Relaxed surfaces of Sc3Se2S2 (Cmmm)

Miller indices refer to the conventional cell with roughly a = 7.5 Å, b = 10.7 Å, c = 3.7 Å. A slab's termination, or an adsorbate's site, needn't be the most stable one. Unless it was free, the lattice is the bulk crystal's, which may come from another functional.

A (201) slab (8 S, 12 Sc and 8 Se atoms), relaxed in r2SCAN:
28
Lattice="7.497 0 0 -0.1425 7.4957 0 0 0 22.8783" pbc="T T F"
Se 3.658 3.728 7.012
Se 0.009 0.009 7.329
S 3.681 0.089 7.519
S 0.019 3.682 7.519
Sc 1.874 1.91 7.637
Sc 5.551 1.938 7.674
Sc 1.832 5.586 7.674
S 5.623 1.839 10.143
Sc 7.416 3.76 10.131
Se 5.468 5.573 10.064
S 1.732 5.657 10.143
Sc 3.618 7.486 10.131
Sc 7.334 7.475 10.115
Se 1.87 1.906 10.215
Sc 5.588 1.852 12.748
Se 3.636 3.706 12.664
S 7.381 3.774 12.735
Sc 1.746 5.622 12.748
S 3.633 7.452 12.735
Se 0.039 0.039 12.814
Sc 5.527 5.633 12.764
Sc 3.674 0.026 15.204
Sc -0.044 3.674 15.204
Sc 3.633 3.703 15.242
S 5.488 1.93 15.359
S 1.826 5.523 15.359
Se 5.497 5.603 15.549
Se 1.848 1.884 15.867

A (010) slab (12 S, 18 Sc and 12 Se atoms), relaxed in r2SCAN:
42
Lattice="3.722 0 0 0 14.8135 0 0 0 30.9541" pbc="T T F"
Se 1.861 5.555 7.407
Se 1.861 9.315 7.451
Sc 0 7.433 7.577
S 0 14.804 9.816
Sc 1.861 5.495 10.021
S 0 3.598 10.115
S 0 7.408 10.089
Sc 1.861 9.316 10.067
S 0 11.212 10.183
Sc 1.861 1.762 10.276
Sc 1.861 13.048 10.331
Se 1.861 5.598 12.718
Se 1.861 1.735 12.814
Sc 0 3.692 12.783
Se 1.861 9.213 12.779
Sc 0 11.112 12.847
Se 1.861 13.066 12.876
S 0 3.701 15.373
Sc 1.861 5.55 15.389
S 0 11.112 15.445
Sc 1.861 1.852 15.477
S 0 7.405 15.509
Sc 1.861 9.258 15.477
S 0 0.002 15.582
Sc 1.861 12.967 15.565
Se 1.861 1.969 18.14
Se 1.861 5.451 18.078
Sc 0 7.404 18.107
Sc 0 0.012 18.171
Se 1.861 9.304 18.175
Se 1.861 12.919 18.236
Sc 1.861 5.469 20.623
Sc 1.861 1.941 20.678
S 0 0.106 20.839
S 0 7.305 20.771
Sc 1.861 9.201 20.887
S 0 11.109 20.865
Sc 1.861 13.022 20.933
S 0 3.713 21.138
Sc 0 11.084 23.377
Se 1.861 9.202 23.503
Se 1.861 12.962 23.547

A (021) slab (8 S, 12 Sc and 8 Se atoms), relaxed in r2SCAN:
28
Lattice="7.4068 0 0 -3.7034 6.5185 0 0 0 27.1224" pbc="T T F"
Se 3.704 4.326 7.396
S 0.001 2.242 7.672
Sc 0.001 0.034 8.942
Sc -1.835 3.274 9.068
Sc 1.837 3.274 9.068
Se 1.943 1.015 10.411
Se 5.465 1.015 10.41
S 0.001 4.312 10.52
S 3.704 4.404 10.617
Sc 0 2.13 12.039
Sc -1.849 5.393 12.085
Sc 1.85 5.393 12.085
S 3.703 6.503 13.526
Se 1.917 3.188 13.562
Se 5.49 3.188 13.561
S 0 6.391 13.596
Sc 1.849 0.983 15.037
Sc 5.557 0.983 15.037
Sc 0 4.246 15.083
S 3.703 1.972 16.505
S -0.001 2.064 16.602
Se -1.943 5.361 16.711
Se 1.941 5.36 16.712
Sc 1.835 3.102 18.055
Sc 5.57 3.102 18.055
Sc -0.001 6.342 18.18
S -0.001 4.134 19.45
Se 3.702 2.05 19.727

A (010) slab (6 S, 9 Sc and 6 Se atoms), relaxed in r2SCAN with the first 7 atoms held:
21
Lattice="3.722 0 0 0 7.4068 0 0 0 28.3452" pbc="T T F"
S 0 3.703 12.801
S 0 0 12.935
Sc 1.861 1.852 12.868
Sc 1.861 5.555 12.868
Sc 0 0 15.544
Se 1.861 1.924 15.544
Se 1.861 5.483 15.544
S 0 0 7.176
S 0 3.703 7.445
Sc 1.861 1.809 7.665
Sc 1.861 5.598 7.665
Se 1.861 1.76 10.199
Sc 0 3.703 10.179
Se 1.861 5.647 10.199
S 0 0 18.145
S 0 3.703 18.231
Sc 1.861 1.84 18.277
Sc 1.861 5.567 18.277
Sc 0 3.703 20.768
Se 1.861 1.842 20.875
Se 1.861 5.565 20.875

A (111) slab (16 S, 24 Sc and 16 Se atoms), relaxed in r2SCAN:
56
Lattice="7.497 0 0 3.5163 12.392 0 0 0 27.6037" pbc="T T F"
Se 1.75 5.946 7.121
Se 7.358 10.306 7.812
Sc 9.2 8.498 7.897
S 5.581 4.144 8.315
S 3.538 10.126 8.315
Sc 3.702 5.658 9.013
Sc 7.398 5.662 9.119
Sc 5.48 11.647 9.209
Sc 9.16 11.728 9.153
Se 7.56 1.125 9.642
Se 5.541 7.416 9.698
S 3.816 0.979 9.801
S 9.294 7.352 10.055
Sc 5.555 2.778 10.485
Sc 3.63 9.033 10.708
Se 3.601 4.457 11.327
S 7.384 4.54 11.396
Se 9.145 10.645 11.497
S 5.426 10.722 11.499
Sc 0.024 0.035 12.208
Sc 3.75 0.011 12.248
Sc 5.525 6.201 12.204
Sc 1.771 6.203 12.289
S 5.642 1.676 12.919
Se 1.888 1.761 12.985
S 3.672 7.86 13.005
Se 7.381 7.954 13.016
Sc 7.423 3.39 13.774
Sc 5.438 9.595 13.829
Se 5.48 5.032 14.588
S 1.692 5.126 14.598
Se 3.477 11.225 14.619
S 7.219 11.31 14.685
Sc 3.593 6.782 15.315
Sc 1.824 0.558 15.395
Sc 5.595 0.582 15.356
Sc 7.337 6.785 15.4
Se 3.716 2.34 16.106
S 7.435 2.263 16.105
S 5.477 8.446 16.208
Se 9.26 8.528 16.277
Sc 1.734 3.952 16.896
Sc 7.307 10.207 17.119
S 3.567 5.633 17.549
S 9.046 12.007 17.803
Se 7.32 5.57 17.906
Se 5.301 11.86 17.961
Sc 7.381 1.338 18.395
Sc 3.701 1.258 18.45
Sc 5.463 7.323 18.485
Sc 9.159 7.328 18.591
S 1.826 2.86 19.289
S 7.28 8.842 19.288
Sc 3.662 4.487 19.707
Se 5.504 2.68 19.792
Se 3.614 7.04 20.482

A (110) slab (12 S, 18 Sc and 12 Se atoms), relaxed in r2SCAN:
42
Lattice="7.4441 0 0 3.722 6.5079 0 0 0 33.1716" pbc="T T F"
Sc 1.861 1.227 7.979
Se 5.583 5.376 8.801
Se 9.305 5.366 8.895
S 3.739 2.187 9.046
S 7.428 2.187 9.046
Sc 5.583 3.245 10.521
Sc 9.305 3.304 10.543
Sc 7.498 6.482 10.463
Sc 11.112 6.482 10.463
Se 1.861 1.042 12.043
S 3.735 4.362 11.991
S 7.432 4.362 11.991
Se 5.583 1.088 12.075
Sc 5.583 5.36 13.516
Sc 9.305 5.355 13.518
Se 1.861 3.117 15.003
Se 5.583 3.119 15.007
S 3.721 6.36 15.104
S 7.445 6.36 15.104
Sc 1.861 0.961 16.586
Sc 5.583 0.961 16.586
Sc 3.722 4.215 16.586
Sc 7.444 4.215 16.586
S 3.723 2.07 18.067
S 7.443 2.07 18.067
Se 5.583 5.313 18.169
Se 9.305 5.311 18.164
Sc 1.861 3.07 19.655
Sc 5.583 3.075 19.654
Se 5.583 0.834 21.097
Se 1.861 0.88 21.128
S 3.709 4.068 21.181
S 7.457 4.068 21.181
Sc 5.583 5.126 22.628
Sc 3.776 1.948 22.709
Sc 7.39 1.948 22.709
Sc 9.305 5.185 22.65
S 3.705 6.243 24.125
S 7.461 6.243 24.125
Se 5.583 3.064 24.277
Se 1.861 3.054 24.371
Sc 1.861 0.695 25.192
